Relaxed structures from a DFT study of these cases:
- bis(ethylcyclopentadienyl)ruthenium adsorbed on a full inhibitor layer of pentanenitrile (bound by BuCN → C5H8N* + ½ H2; 2.5 per nm²) on bare Ru(0001)
- the reaction Ru(EtCp)2 → C14H17Ru* + H* (by C-H scission; Ru(EtCp)2 = bis(ethylcyclopentadienyl)ruthenium) at a full inhibitor layer of pentanenitrile (bound by BuCN → C5H8N* + ½ H2; 2.5 per nm²) on bare Ru(0001)
- the reaction [C5H8N]* + Ru(EtCp)2 → EtCp* + [C5H8N]Ru(EtCp)* (Ru(EtCp)2 = bis(ethylcyclopentadienyl)ruthenium) at a full inhibitor layer of pentanenitrile (bound by BuCN → C5H8N* + ½ H2; 2.5 per nm²) on bare Ru(0001)
- bis(ethylcyclopentadienyl)ruthenium adsorbed on a full inhibitor layer of pentanenitrile (bound by BuCN → C5H8N* + ½ H2; 2.5 per nm²), less one molecule per cell, on bare Ru(0001)
- the reaction Ru(EtCp)2 → C14H17Ru* + H* (by C-H scission; Ru(EtCp)2 = bis(ethylcyclopentadienyl)ruthenium) at a full inhibitor layer of pentanenitrile (bound by BuCN → C5H8N* + ½ H2; 2.5 per nm²), less one molecule per cell, on bare Ru(0001)

They can include metastable forms and reference structures, such as a clean host or a free molecule. Learned potentials proposed many of the starting structures, and made any amorphous part.

A slab (C29H42N3Ru101), relaxed in r2SCAN+rVV10 with the first 50 atoms held:
175
Lattice="13.485 0 0 -6.7425 11.6784 0 0 0 27.5" pbc="T T F"
Ru 0 1.557 6
Ru 2.697 1.557 6
Ru 5.394 1.557 6
Ru 8.091 1.557 6
Ru 10.788 1.557 6
Ru -1.349 3.893 6
Ru 1.348 3.893 6
Ru 4.045 3.893 6
Ru 6.742 3.893 6
Ru 9.439 3.893 6
Ru -2.697 6.229 6
Ru 0 6.229 6
Ru 2.697 6.229 6
Ru 5.394 6.229 6
Ru 8.091 6.229 6
Ru -4.046 8.564 6
Ru -1.349 8.564 6
Ru 1.348 8.564 6
Ru 4.045 8.564 6
Ru 6.742 8.564 6
Ru -5.394 10.9 6
Ru -2.697 10.9 6
Ru 0 10.9 6
Ru 2.697 10.9 6
Ru 5.394 10.9 6
Ru 1.348 0.779 8.126
Ru 4.045 0.779 8.126
Ru 6.742 0.779 8.126
Ru 9.439 0.779 8.126
Ru 12.136 0.779 8.126
Ru 0 3.114 8.126
Ru 2.697 3.114 8.126
Ru 5.394 3.114 8.126
Ru 8.091 3.114 8.126
Ru 10.788 3.114 8.126
Ru -1.349 5.45 8.126
Ru 1.348 5.45 8.126
Ru 4.045 5.45 8.126
Ru 6.742 5.45 8.126
Ru 9.439 5.45 8.126
Ru -2.697 7.786 8.126
Ru 0 7.786 8.126
Ru 2.697 7.786 8.126
Ru 5.394 7.786 8.126
Ru 8.091 7.786 8.126
Ru -4.046 10.121 8.126
Ru -1.349 10.121 8.126
Ru 1.348 10.121 8.126
Ru 4.045 10.121 8.126
Ru 6.742 10.121 8.126
Ru -0.002 1.552 10.238
Ru 8.083 1.566 10.238
Ru 1.366 3.879 10.238
Ru 4.032 3.883 10.228
Ru 6.72 3.896 10.21
Ru -0.021 6.226 10.211
Ru 2.752 6.246 10.194
Ru 5.404 6.224 10.242
Ru 1.332 8.537 10.243
Ru -4.052 8.567 10.245
Ru 4.04 8.581 10.246
Ru 6.761 8.589 10.205
Ru -5.408 10.907 10.249
Ru 2.699 10.886 10.235
Ru 5.406 10.918 10.242
Ru 5.402 1.549 10.255
Ru 2.696 1.563 10.257
Ru 10.825 1.583 10.253
Ru -1.368 3.885 10.268
Ru 9.437 3.895 10.253
Ru -2.712 6.219 10.279
Ru 8.097 6.23 10.25
Ru -1.335 8.573 10.284
Ru -2.673 10.888 10.274
Ru -0.012 10.89 10.255
Ru 1.439 5.423 12.22
Ru 9.415 0.742 12.259
Ru 1.363 0.759 12.298
Ru 4.065 0.769 12.297
Ru 5.384 3.147 12.266
Ru 8.031 3.169 12.299
Ru 6.763 5.415 12.274
Ru 9.431 5.439 12.321
Ru 0.009 7.715 12.331
Ru -2.736 7.786 12.314
Ru 5.39 7.767 12.281
Ru 8.04 7.773 12.306
Ru -4.062 10.142 12.269
Ru 1.36 10.092 12.342
Ru 4.047 10.139 12.274
Ru 6.768 0.75 12.381
Ru 12.106 0.759 12.425
Ru 2.708 3.019 12.374
Ru 0.041 3.238 12.404
Ru -1.484 5.357 12.364
Ru 4.096 5.439 12.351
Ru 2.75 7.856 12.391
Ru 6.756 10.049 12.362
Ru -1.356 10.009 12.451
Ru 10.733 3.119 12.58
H -0.03 1.649 13.279
N -0.025 5.944 13.599
N 8.294 0.71 13.91
C 0.553 4.738 13.92
N 3.356 6.599 13.943
C 4.413 7.374 13.992
C 0.985 11.197 14.052
H -3.242 8.023 14.219
H 7.585 8.15 14.303
C 7.153 9.2 14.335
H 3.839 0.673 14.354
H 10.64 0.029 14.511
C 2.564 2.486 14.468
H -4.292 10.032 14.469
C 11.317 0.88 14.589
H 1.639 1.916 14.649
C 10.785 2.271 14.592
Ru 8.713 2.547 14.645
C -1.536 9.472 14.562
H 4.669 2.199 14.797
C 3.738 1.644 14.907
H 6.081 4.131 14.919
H -1.702 7.324 14.863
C -2.334 8.213 14.868
H 0.415 8.583 14.896
H -2.082 10.349 14.937
H 3.33 4.428 15.001
H 5.215 9.938 14.968
C -5.252 10.042 15.02
H 7.586 6.219 15.107
H -5.541 11.091 15.107
C 5.89 9.117 15.231
C 2.512 3.764 15.295
C 1.196 4.537 15.266
H -1.299 5.024 15.25
C 5.048 7.84 15.279
C -0.218 9.371 15.326
C 0.554 10.668 15.389
C 12.357 0.827 15.55
C 11.632 2.991 15.534
C 6.87 3.68 15.509
H 10.534 4.779 15.619
H 9.241 6.104 15.625
H 5.651 6.996 15.634
H 6.202 1.575 15.725
H 1.346 5.528 15.71
C 6.926 2.337 15.949
H 0.485 4.002 15.891
C -1.956 4.437 15.891
C 8.221 5.841 15.914
H -2.818 8.263 15.856
H -0.045 11.418 15.915
H 6.133 11.615 15.864
H 3.656 1.318 15.959
C 8.024 4.363 15.991
H 4.247 7.979 16.016
H -5.013 9.665 16.028
H 1.473 10.537 15.978
C -0.943 2.093 16.101
H 6.203 9.305 16.27
H 2.696 3.5 16.352
H -0.436 9.056 16.361
C 8.099 2.167 16.749
C 8.773 3.413 16.753
H -0.213 2.329 16.866
C 7.88 6.523 17.241
H 7.963 7.608 17.15
H 8.411 1.266 17.253
H 9.682 3.612 17.288
C -1.62 4.792 17.341
H -1.853 5.843 17.529
H -0.559 4.656 17.554
H 6.863 6.284 17.559
H 8.56 6.195 18.031
H -2.166 4.188 18.069

A slab (C15H24N3Ru100), relaxed in r2SCAN+rVV10 with the first 50 atoms held:
142
Lattice="13.485 0 0 -6.7425 11.6784 0 0 0 25" pbc="T T F"
Ru 0 1.557 6
Ru 2.697 1.557 6
Ru 5.394 1.557 6
Ru 8.091 1.557 6
Ru 10.788 1.557 6
Ru -1.349 3.893 6
Ru 1.348 3.893 6
Ru 4.045 3.893 6
Ru 6.742 3.893 6
Ru 9.439 3.893 6
Ru -2.697 6.229 6
Ru 0 6.229 6
Ru 2.697 6.229 6
Ru 5.394 6.229 6
Ru 8.091 6.229 6
Ru -4.046 8.564 6
Ru -1.349 8.564 6
Ru 1.348 8.564 6
Ru 4.045 8.564 6
Ru 6.742 8.564 6
Ru -5.394 10.9 6
Ru -2.697 10.9 6
Ru 0 10.9 6
Ru 2.697 10.9 6
Ru 5.394 10.9 6
Ru 1.348 0.779 8.126
Ru 4.045 0.779 8.126
Ru 6.742 0.779 8.126
Ru 9.439 0.779 8.126
Ru 12.136 0.779 8.126
Ru 0 3.114 8.126
Ru 2.697 3.114 8.126
Ru 5.394 3.114 8.126
Ru 8.091 3.114 8.126
Ru 10.788 3.114 8.126
Ru -1.349 5.45 8.126
Ru 1.348 5.45 8.126
Ru 4.045 5.45 8.126
Ru 6.742 5.45 8.126
Ru 9.439 5.45 8.126
Ru -2.697 7.786 8.126
Ru 0 7.786 8.126
Ru 2.697 7.786 8.126
Ru 5.394 7.786 8.126
Ru 8.091 7.786 8.126
Ru -4.046 10.121 8.126
Ru -1.349 10.121 8.126
Ru 1.348 10.121 8.126
Ru 4.045 10.121 8.126
Ru 6.742 10.121 8.126
Ru -0.004 1.553 10.231
Ru 5.379 1.565 10.218
Ru 8.089 1.559 10.207
Ru 1.374 3.9 10.247
Ru 4.039 3.89 10.215
Ru 0.001 6.233 10.223
Ru 2.73 6.239 10.215
Ru 5.407 6.215 10.249
Ru 4.046 8.576 10.246
Ru 6.764 8.589 10.206
Ru -0.013 10.898 10.25
Ru 5.4 10.908 10.222
Ru 2.684 1.573 10.252
Ru 10.79 1.555 10.252
Ru -1.351 3.903 10.267
Ru 6.753 3.883 10.268
Ru 9.425 3.891 10.266
Ru -2.71 6.23 10.279
Ru 8.098 6.228 10.259
Ru -4.046 8.567 10.262
Ru -1.337 8.568 10.273
Ru 1.339 8.56 10.263
Ru -5.411 10.912 10.271
Ru -2.69 10.89 10.26
Ru 2.693 10.9 10.28
Ru 1.33 0.809 12.307
Ru 4.076 0.78 12.283
Ru 6.682 0.751 12.308
Ru 12.125 0.781 12.293
Ru 10.811 3.109 12.296
Ru -0.023 3.167 12.33
Ru 5.352 3.16 12.276
Ru 1.417 5.417 12.312
Ru 6.783 5.393 12.3
Ru 9.429 5.413 12.314
Ru -2.724 7.796 12.32
Ru 0.011 7.762 12.333
Ru 5.395 7.756 12.276
Ru 8.049 7.778 12.328
Ru -4.05 10.137 12.285
Ru 4.068 10.154 12.301
Ru 9.542 0.709 12.382
Ru 2.693 3.034 12.367
Ru 8.067 3.129 12.396
Ru -1.464 5.388 12.377
Ru 4.073 5.435 12.362
Ru 2.756 7.852 12.391
Ru -1.324 10.063 12.402
Ru 1.354 10.126 12.353
Ru 6.754 10.062 12.366
N 8.134 1.444 13.637
N -0.034 6.037 13.665
C 7.865 0.15 13.912
C 0.166 4.719 13.881
N 3.386 6.599 13.955
C 4.439 7.381 14.002
H 7.618 8.134 14.303
C 7.191 9.194 14.317
H 3.888 0.836 14.394
H 1.479 1.649 14.421
C 2.315 2.401 14.399
H -2.869 8.277 14.401
H -4.286 10.164 14.431
C -1.28 9.837 14.562
H 0.777 9.195 14.849
H -1.89 10.691 14.881
C 3.543 1.715 14.986
H -1.279 7.697 14.974
C -1.963 8.546 15.002
C -5.229 10.046 15.01
H 5.287 9.981 14.992
H 4.389 2.402 15.072
C 0.462 4.086 15.218
H 2.595 4.389 15.197
C 5.938 9.129 15.229
H -5.603 11.055 15.202
C 1.897 3.555 15.328
C 5.091 7.856 15.279
C 0.08 9.939 15.265
C 0.754 11.31 15.271
H -0.244 3.264 15.381
H 5.712 7.012 15.61
H 6.835 0.378 15.731
H 1.661 11.267 15.886
H 3.339 1.293 15.984
H 0.292 4.83 16.004
H 4.304 7.981 16.032
H -2.361 8.618 16.026
H -4.916 9.602 15.967
H 6.278 9.295 16.263
H -0.059 9.648 16.319
H 2.016 3.207 16.366
